Relaxed structures: amorphous Hf71Si20Y9 oxynitride with 50% N

A learned potential made each cell by melting and quenching, and DFT then relaxed it at 0 K.

A cell of the glass, with its volume free (Hf29N32O32Si8Y4), relaxed in r2SCAN+rVV10:
105
Lattice="11.0757 0 0 0 11.0757 0 0 0 11.0757" pbc="T T T"
Hf 0.523 3.18 0.307
Si 1.863 7.48 0.327
O 6.143 6.023 0.435
Hf 6.713 3.972 0.632
Hf 9.081 0.899 0.693
O 3.354 6.876 0.703
Hf 3.99 2.239 0.868
O 3.86 0.187 1.096
N 10.82 5.1 1.115
Hf 8.182 6.786 1.213
Hf 5.186 7.805 1.441
N 2.209 2.838 1.597
O 1.13 7.44 1.783
N 10.366 2.314 1.863
O 9.818 10.542 1.949
O 7.475 0.451 2.004
N 5.553 2.99 1.982
N 7.958 4.863 2.035
O 7.15 8.365 1.985
Si 0.065 6.309 2.268
N 9.703 7.169 2.609
Si 3.643 10.598 2.611
O 4.353 9.126 2.654
Hf 9.574 3.845 2.971
O 5.119 6.276 2.993
N 2.051 10.378 3.096
Hf 6.458 1.681 3.224
Hf 8.201 9.935 3.194
Y 0.117 0.468 3.382
Hf 1.644 3.386 3.445
O 4.552 0.608 3.484
O 0.517 5.286 3.546
N 8.041 2.839 3.929
N 3.219 4.375 4.021
Si 3.912 5.895 4.01
Y 6.806 4.919 4.141
O 2.72 6.985 4.139
Si 9.479 7.195 4.273
O 10.828 2.826 4.449
O 8.329 8.321 4.642
Hf 2.092 8.968 4.575
O 9.511 10.841 4.613
N 6.876 10.58 4.658
O 10.964 7.743 4.828
N 9.042 5.672 4.864
N 2.153 2.037 5.002
N 5.767 2.36 5.191
O 4.869 5.562 5.373
Hf 5.259 0.335 5.518
N 3.624 10.007 5.581
Hf 3.937 3.215 5.669
Hf 0.948 6.234 5.669
N 0.87 10.25 5.655
Hf 7.924 2.518 6.007
Hf 2.31 0.452 6.248
O 7.182 4.324 6.333
Hf 7.05 8.942 6.259
Hf 0.244 2.672 6.377
N 2.192 7.472 6.595
Hf 10.108 10.385 6.57
O 1.28 4.411 6.682
O 5.054 7.977 6.655
Hf 8.978 5.488 6.919
O 4.035 1.414 6.983
N 9.57 3.517 7.029
O 7.542 7.045 7.09
Si 4.256 9.373 7.07
Hf 4.076 6.225 7.178
N 5.717 10.283 7.248
O 10.787 6.368 7.344
N 10.338 1.084 7.477
N 3.995 4.009 7.565
N 8.356 9.733 7.552
O 1.653 1.748 7.79
N 7.452 1.9 8.004
Y 6.174 3.851 8.333
N 3.117 9.575 8.307
Hf 1.543 8.179 8.486
Si 6.968 6.7 8.649
N 11.01 9.542 8.587
N 5.435 6.061 8.659
Hf 6.882 0.109 8.766
Hf 1.229 4.951 8.751
O 7.88 5.288 8.836
O 2.788 6.335 8.755
Hf 3.486 2.307 8.863
Hf 9.298 2.646 9.009
Hf 0.596 0.439 9.078
O 7.226 8.06 9.438
Hf 9.056 9.004 9.444
O 5.024 0.627 9.555
N 10.501 4.387 9.697
N 2.198 3.666 9.924
O 2.42 0.836 10.034
N 0.916 6.649 10.202
Hf 3.739 10.237 10.247
N 8.363 10.73 10.222
N 10.607 1.598 10.305
Y 4.045 5.399 10.321
N 4.978 3.295 10.352
Si 10.489 5.872 10.64
N 9.334 7.101 10.659
O 2.094 8.928 10.684
O 8.06 2.709 10.778
O 5.021 8.935 10.923

A cell of the glass, with its volume free (Hf28N31O30Si8Y3), relaxed in r2SCAN+rVV10:
100
Lattice="10.8352 0 0 0 10.8352 0 0 0 10.8352" pbc="T T T"
O 5.093 5.612 0.088
O 3.714 8.532 0.082
O 7.457 2.505 0.222
N 9.778 4.191 0.169
N 0.806 1.817 0.329
N 1.362 6.778 0.385
Si 2.501 2.11 0.592
N 6.126 0.302 0.665
Hf 10.248 0.003 0.879
N 7.446 5.164 0.992
Si 10.55 2.912 1.079
Y 3.189 5.677 1.229
O 6.264 8.284 1.239
N 1.017 9.534 1.191
Hf 4.755 9.728 1.237
O 5.375 3.19 1.347
N 3.369 0.867 1.44
Si 5.838 4.821 1.375
N 9.594 7.085 1.386
O 2.739 3.479 1.54
N 9.466 1.768 1.738
Hf 7.455 1.178 1.887
O 8.576 10.262 1.97
Hf 0.608 7.6 2.139
N 0.01 3.79 2.521
Hf 9.197 5.22 2.51
Y 7.81 8.418 2.748
N 5.191 5.481 2.763
Hf 2.095 10.54 2.809
O 2.233 6.352 2.986
Hf 4.184 2.427 3.086
O 4.031 9.466 3.081
O 6.12 1.156 3.405
O 0.702 0.885 3.631
N 8.113 3.55 3.719
O 8.034 6.416 3.736
O 1.341 8.872 3.743
Hf 9.814 2.31 3.813
N 10.7 6.265 3.836
Hf 1.196 4.505 4.009
O 3.432 0.759 4.221
N 2.778 3.279 4.275
Hf 6.391 5.193 4.323
N 5.37 3.376 4.631
O 6.43 9.082 4.567
O 9.303 9.024 4.737
Hf 1.998 7.287 4.8
O 8.782 0.865 5.034
Hf 6.832 2.12 5.148
Hf 4.578 10.136 5.119
N 0.084 3.294 5.333
Hf 9.549 7.024 5.321
Y 1.782 1.655 5.562
O 2.26 5.484 5.609
O 5.075 5.949 5.712
Hf 3.872 4.171 5.836
O 3.365 8.344 5.774
Si 9.295 10.306 5.818
Si 6.961 8.64 6.063
N 5.806 0.603 6.205
N 7.548 7.099 6.18
N 0.594 7.572 6.329
O 2.921 10.681 6.579
N 7.391 3.699 6.706
N 10.705 10.559 6.76
O 5.535 8.877 6.941
N 8.074 9.718 6.944
N 9.657 5.732 7.021
N 3.406 2.667 7.101
Hf 1.587 9.254 7.213
Hf 10.459 3.725 7.261
Hf 4.32 7.056 7.324
Hf 7.642 5.737 7.655
Si 0.224 6.565 7.706
O 3.706 5.228 7.829
N 1.077 2.347 7.967
Hf 6.276 10.609 8.011
Si 7.661 2.869 8.123
O 9.202 2.286 8.171
Hf 3.085 0.991 8.346
O 2.822 7.992 8.36
N 0.812 5.144 8.485
O 5.888 6.62 8.507
Hf 10.753 0.761 8.584
Hf 2.495 3.855 8.586
O 6.672 1.72 8.714
Hf 8.888 8.838 8.822
N 0.03 7.835 8.906
N 1.621 10.431 8.985
O 4.691 0.185 9.197
O 7.615 4.133 9.226
O 6.915 9.024 9.384
N 8.402 6.79 9.465
N 9.524 10.461 9.867
N 3.358 2.491 9.959
Hf 1.847 8.599 10.205
Hf 6.57 7.159 10.341
Hf 10.298 6.262 10.415
Hf 5.448 1.828 10.493
Si 8.104 3.982 10.814

A cell of the glass, with its volume free (Hf27N30O31Si8Y4), relaxed in r2SCAN+rVV10:
100
Lattice="10.81 0 0 0 10.81 0 0 0 10.81" pbc="T T T"
Hf 6.14 5.973 0.039
N 8.613 1.828 0.063
O 4.538 4.475 0.128
N 6.799 7.95 0.304
Hf 0.109 5.883 0.541
O 1.816 7.2 0.476
Hf 5.114 9.08 0.479
Hf 4.488 2.439 0.57
O 6.994 4.176 0.574
O 9.936 4.169 0.616
Si 10.05 2.525 0.694
O 4.403 7.135 0.691
N 8.962 9.916 0.716
O 0.937 10.576 0.888
O 3.616 0.597 1.077
Hf 3.15 5.618 1.079
Hf 7.382 0.568 1.276
N 2.629 3.267 1.31
Hf 2.083 9.031 1.402
O 9.43 7.074 1.522
N 5.766 1.982 2.134
N 6.061 9.744 2.241
N 10.538 1.927 2.251
O 1.25 5.517 2.274
N 6.435 5.989 2.43
Hf 7.318 7.837 2.387
Hf 10.126 10.511 2.445
Hf 6.832 3.94 2.583
N 0.626 8.617 2.821
Hf 1.636 2.474 2.857
Hf 4.396 0.353 3.044
Si 10.032 7.698 2.98
O 3.233 9.372 2.971
N 8.246 0.658 3.104
N 3.752 5.673 3.092
O 8.625 3.724 3.213
N 8.905 8.935 3.396
Si 2.205 5.402 3.662
N 3.025 1.52 3.922
N 9.754 6.552 4.147
Hf 9.32 2.165 4.198
Hf 7.062 10.096 4.249
Hf 5.391 6.34 4.311
N 1.71 3.905 4.363
O 10.68 0.571 4.544
N 6.752 7.937 4.469
O 6.222 4.254 4.65
Hf 1.922 8.555 4.561
N 1.69 6.465 4.882
O 5.201 10.52 4.921
O 3.876 7.805 5.205
Hf 10.751 5.202 5.254
Hf 8.897 7.981 5.418
Hf 2.988 2.613 5.621
N 7.6 2.043 5.669
O 10.186 3.349 5.688
O 0.063 8.794 5.744
N 2.441 10.073 5.819
Si 6.425 3.26 5.975
N 8.105 10.029 6.106
O 4.908 2.672 6.337
O 4.966 5.84 6.334
Hf 0.597 10.67 6.446
Hf 2.951 6.278 6.559
N 8.449 6.441 6.648
Hf 4.123 9.417 6.601
Si 8.176 0.877 6.74
O 1.627 1.697 6.669
O 2.749 4.223 7.088
O 0.526 5.564 7.147
O 9.712 1.095 7.355
O 6.706 4.082 7.412
O 6.206 8.508 7.54
Hf 6.591 6.367 7.617
N 2.93 7.866 7.728
Si 7.505 9.526 7.685
Y 0.587 3.256 7.779
O 4.516 0.065 8.113
N 7.233 0.438 8.126
Hf 9.602 6.039 8.273
Y 4.462 3.858 8.411
O 9.619 4.074 8.568
N 8.761 9.037 8.636
N 0.981 10.213 8.668
Si 5.769 0.677 8.936
O 5.169 5.865 8.994
Hf 1.672 8.297 9.214
N 7.794 6.065 9.397
O 5.72 2.248 9.486
Y 7.818 3.515 9.529
Y 9.7 0.217 9.556
N 3.032 2.37 9.588
N 10.594 7.146 9.732
Hf 2.179 0.425 10.044
N 0.512 2.146 10.306
O 1.628 4.782 10.267
Hf 8.731 8.132 10.399
N 3.073 9.347 10.368
O 5.975 10.719 10.382
Si 1.874 3.167 10.568

A cell of the glass, with its volume free (Hf28N31O30Si8Y3), relaxed in r2SCAN+rVV10:
100
Lattice="10.7759 0 0 0 10.7759 0 0 0 10.7759" pbc="T T T"
O 5.886 2.932 0.153
N 8.194 10.066 0.339
Hf 6.599 0.92 0.444
O 9.954 4.508 0.433
Hf 10.452 9.045 0.466
Hf 7.37 4.278 0.589
Y 0.182 2.436 0.685
N 8.835 7.525 0.724
Si 5.311 7.303 0.85
O 4.792 0.261 1.002
N 1.962 9.564 0.973
O 8.168 2.226 1.126
N 3.612 7.14 1.141
N 5.745 5.633 1.245
N 10.55 0.179 1.505
Hf 3.617 4.945 1.532
Si 7.906 8.715 1.534
N 2.22 1.428 1.576
Hf 10.681 6.109 1.62
N 6.308 8.175 1.988
Si 1.367 10.769 2.127
N 1.743 5.486 2.277
O 7.949 4.973 2.353
N 0.357 8.006 2.439
O 6.829 0.379 2.458
Hf 8.842 0.723 2.531
O 10.204 2.578 2.818
O 4.232 3.488 2.784
Hf 2.303 7.409 2.893
N 8.561 9.229 3.053
Hf 3.443 1.723 3.266
Hf 6.42 6.121 3.255
Hf 5.98 9.679 3.557
Hf 8.929 3.842 3.66
O 9.83 5.833 3.724
N 3.88 8.678 3.703
N 1.656 0.081 3.868
N 4.383 5.992 3.955
O 7.487 2.509 4.079
Hf 9.909 8.079 4.11
O 4.558 0.302 4.259
N 2.184 2.85 4.434
O 9.448 0.876 4.491
N 6.303 7.762 4.624
Si 4.611 7.514 4.738
O 7.063 4.82 4.84
O 1.349 7.011 4.822
Hf 0.643 1.751 4.938
Hf 3.617 4.223 4.892
Hf 3.045 9.93 5.195
Si 6.578 3.244 5.261
O 7.223 10.24 5.272
N 4.955 2.878 5.428
O 9.998 3.374 5.412
Si 8.729 10.729 5.6
O 9.828 9.547 5.701
Y 10.467 5.509 5.892
N 9.091 7.242 5.973
N 4.028 8.052 6.231
Hf 7.323 8.219 6.376
O 2.824 5.121 6.565
Hf 2.242 7.19 6.616
N 1.426 9.093 6.713
O 3.363 0.339 6.821
N 7.184 2.984 6.853
O 8.691 0.673 7.045
N 0.698 1.596 7.019
Hf 9.159 2.702 7.235
Y 5.457 1.222 7.396
Hf 10.261 8.39 7.543
O 5.819 9.789 7.462
O 9.18 4.699 7.611
O 0.597 6.535 7.625
N 6.424 6.931 7.677
Hf 6.787 4.897 7.879
Hf 1.725 10.617 7.969
O 8.271 9.094 8.121
Hf 4.85 8.323 8.255
N 4.955 4.092 8.469
Si 0.687 2.355 8.579
Hf 2.957 4.888 8.644
N 1.057 3.998 8.739
O 3.134 6.928 8.685
O 9.447 7.115 8.874
Hf 8.821 0.074 9.132
O 6.989 0.955 9.237
N 9.828 2.089 9.172
O 3.159 9.637 9.248
N 10.732 9.763 9.173
Hf 10.264 5.365 9.323
O 4.314 1.603 9.402
O 1.622 1.382 9.566
Hf 7.646 7.425 9.626
N 7.669 5.297 9.675
Si 4.637 3.164 9.863
N 5.636 7.969 10.117
N 3.321 3.989 10.547
Hf 2.451 7.96 10.463
N 0.723 6.911 10.577
Hf 3.147 0.42 10.77

A cell of the glass, with its volume free (Hf28N30O31Si7Y4), relaxed in r2SCAN+rVV10:
100
Lattice="10.8217 0 0 0 10.8217 0 0 0 10.8217" pbc="T T T"
Si 5.091 1.96 0.436
Hf 3.993 8.091 0.608
O 8.702 8.679 0.647
Hf 7.883 1.779 0.654
Hf 5.345 5.046 0.771
N 3.472 1.391 0.861
Y 9.011 4.887 0.877
O 7.151 6.214 1.002
O 2.041 7.457 1.009
N 0.569 4.986 1.22
Hf 1.956 3.417 1.413
O 0.141 9.658 1.703
O 8.625 0.234 1.848
O 5.989 8.53 1.842
N 6.061 1.758 1.868
N 3.837 4.019 1.953
O 4.473 6.575 1.973
O 3.371 9.494 1.998
O 8.771 2.937 2.063
O 1.111 1.732 2.243
Hf 2.618 0.421 2.658
Hf 1.412 8.449 2.666
Hf 9.143 9.254 2.686
N 6.348 4.721 2.899
O 9.061 5.579 2.936
Hf 6.329 6.831 3.199
Y 9.973 1.499 3.278
Hf 0.231 5.545 3.336
Y 5.805 10.373 3.322
Hf 5.26 3.008 3.353
O 1.748 4.074 3.414
Hf 3.456 5.497 3.391
O 10.403 7.692 3.446
O 7.726 8.328 3.74
O 1.925 6.796 3.763
N 3.869 1.345 3.896
Hf 8.027 4.371 4.193
N 1.983 9.711 4.181
O 9.968 10.319 4.23
O 4.678 7.003 4.352
O 7.253 0.445 4.606
N 4.039 4.225 4.858
N 8.941 2.566 5.025
Hf 2.598 2.65 4.999
O 6.469 2.897 5.055
N 10.486 4.67 5.08
N 7.353 6.006 5.168
N 0.682 1.805 5.339
Hf 3.295 8.264 5.298
Hf 8.908 7.489 5.389
N 5.01 9.556 5.371
Si 7.552 1.732 5.515
Si 10.374 3.097 5.791
Hf 0.597 10.304 5.769
Si 3.529 4.918 6.342
N 2.733 6.523 6.364
O 10.396 8.642 6.453
N 2.019 4.038 6.622
N 7.575 8.328 6.611
Si 6.04 9.049 6.719
Hf 4.001 0.068 6.785
N 3.376 1.951 6.841
N 2.445 9.526 6.784
Hf 0.915 5.706 6.959
O 7.65 1.555 7.147
Hf 6.624 6.243 7.114
N 9.531 6.219 7.127
O 5.104 7.723 7.28
N 4.763 5.028 7.502
N 10.312 3.124 7.563
N 0.409 0.399 7.79
Hf 1.533 2.325 7.814
O 7.286 4.471 7.842
N 5.747 10.335 7.786
Hf 9.306 0.984 8.289
Y 5.704 3.017 8.301
Hf 9.31 7.868 8.384
Hf 9.122 4.594 8.523
Hf 3.732 6.606 8.568
Hf 1.776 9.612 8.741
N 1.784 5.777 8.86
O 7.402 7.234 8.946
O 8.873 9.917 8.86
N 3.548 0.222 9.096
Si 5.286 10.628 9.374
O 3.043 8.291 9.549
N 0.199 8.467 9.541
O 1.876 2.455 9.842
N 9.682 6.052 9.866
N 6.118 1.092 10.103
O 8.34 3.399 10.152
Si 2.601 1.021 10.295
O 9.521 1.094 10.271
N 4.954 6.585 10.252
O 5.414 9.303 10.335
N 5.104 3.447 10.385
Hf 0.785 6.522 10.402
O 1.363 10.769 10.498
Hf 10.144 9.976 10.646
Hf 6.923 7.885 10.763

A cell of the glass, with its volume free (Hf28N31O30Si8Y3), relaxed in r2SCAN+rVV10:
100
Lattice="10.817 0 0 0 10.817 0 0 0 10.817" pbc="T T T"
O 4.426 1.411 0.019
Hf 9.178 9.013 0.046
N 1.953 5.44 0.144
O 4.159 6.666 0.051
Hf 6.1 7.298 0.308
Y 8.19 2.681 0.426
Hf 0.929 3.601 0.534
Hf 5.648 10.602 0.501
N 10.322 7.414 0.573
Si 4.613 2.923 0.714
Hf 0.637 0.323 0.888
O 10.267 2.065 1.157
O 7.514 6.304 1.295
N 7.264 9.168 1.296
O 3.158 3.176 1.445
Hf 9.442 5.657 1.511
N 5.964 2.92 1.657
Y 2.801 7.334 1.703
N 1.643 9.488 1.743
N 9.805 10.149 1.692
O 8.568 3.916 2.166
N 4.493 10.347 2.162
O 1.504 1.43 2.463
N 0.333 4.311 2.469
N 5.213 7.454 2.471
O 8.245 1.588 2.777
Hf 8.093 10.444 2.806
Hf 10.745 8.66 2.979
Hf 10.157 2.57 3.113
O 3.046 5.324 3.136
Hf 7.39 7.434 3.143
Si 5.032 9.075 3.134
Hf 2.585 10.607 3.219
N 9.445 6.8 3.267
Hf 6.887 3.249 3.4
O 1.463 7.309 3.477
Hf 3.132 3.062 3.552
N 6.893 5.337 3.742
Hf 1.059 5.416 4.031
Hf 4.893 5.688 3.958
N 6.454 9.479 3.961
O 3.685 8.889 4.067
N 9.125 9.455 4.323
N 1.16 9.695 4.485
N 4.826 3.605 4.562
O 8.906 3.553 4.601
O 2.895 1.336 4.67
N 10.559 1.361 4.938
O 6.896 1.877 5.028
N 1.845 3.784 5.02
Hf 8.549 5.583 5.027
N 7.447 7.298 5.345
Hf 2.335 8.178 5.42
O 10.467 5.656 5.513
Hf 7.421 9.257 5.68
N 4.541 6.396 5.779
Hf 10.514 10.167 5.785
Hf 1.404 2.109 6.013
Hf 8.805 2.064 5.973
N 1.889 6.327 6.19
O 0.102 8.191 6.417
Hf 5.599 2.509 6.485
O 8.504 0.066 6.662
Hf 3.31 4.868 6.662
Si 0.307 6.574 6.744
O 3.2 9.242 6.791
O 8.02 5.287 6.988
Hf 6.235 6.412 6.953
O 3.169 2.744 7.134
N 10.55 2.832 7.417
N 6.328 8.573 7.44
N 7.542 2.593 7.476
N 5.405 4.355 7.451
N 0.668 0.217 7.698
N 5.352 0.773 7.81
N 10.421 5.943 8.113
Hf 4.54 9.734 8.078
Hf 9.23 4.275 8.43
Hf 7.481 0.867 8.5
O 3.001 5.532 8.542
Si 0.015 1.628 8.667
O 1.304 8.173 8.914
Si 1.269 9.804 8.856
Si 7.025 8.722 8.969
O 8.263 9.796 9.05
Y 3.253 1.765 9.057
Si 5.867 4.53 9.091
O 5.919 6.192 9.14
O 2.827 10.328 9.226
O 9.314 1.598 9.357
O 7.342 4.068 9.649
Hf 0.515 6.486 9.844
N 1.177 1.947 9.945
O 7.807 7.603 9.862
N 5.566 9.101 9.895
O 0.101 10.052 10.045
N 4.532 4.015 10.147
Si 3.415 5.393 10.104
O 7.048 0.963 10.497
N 10.102 4.551 10.454
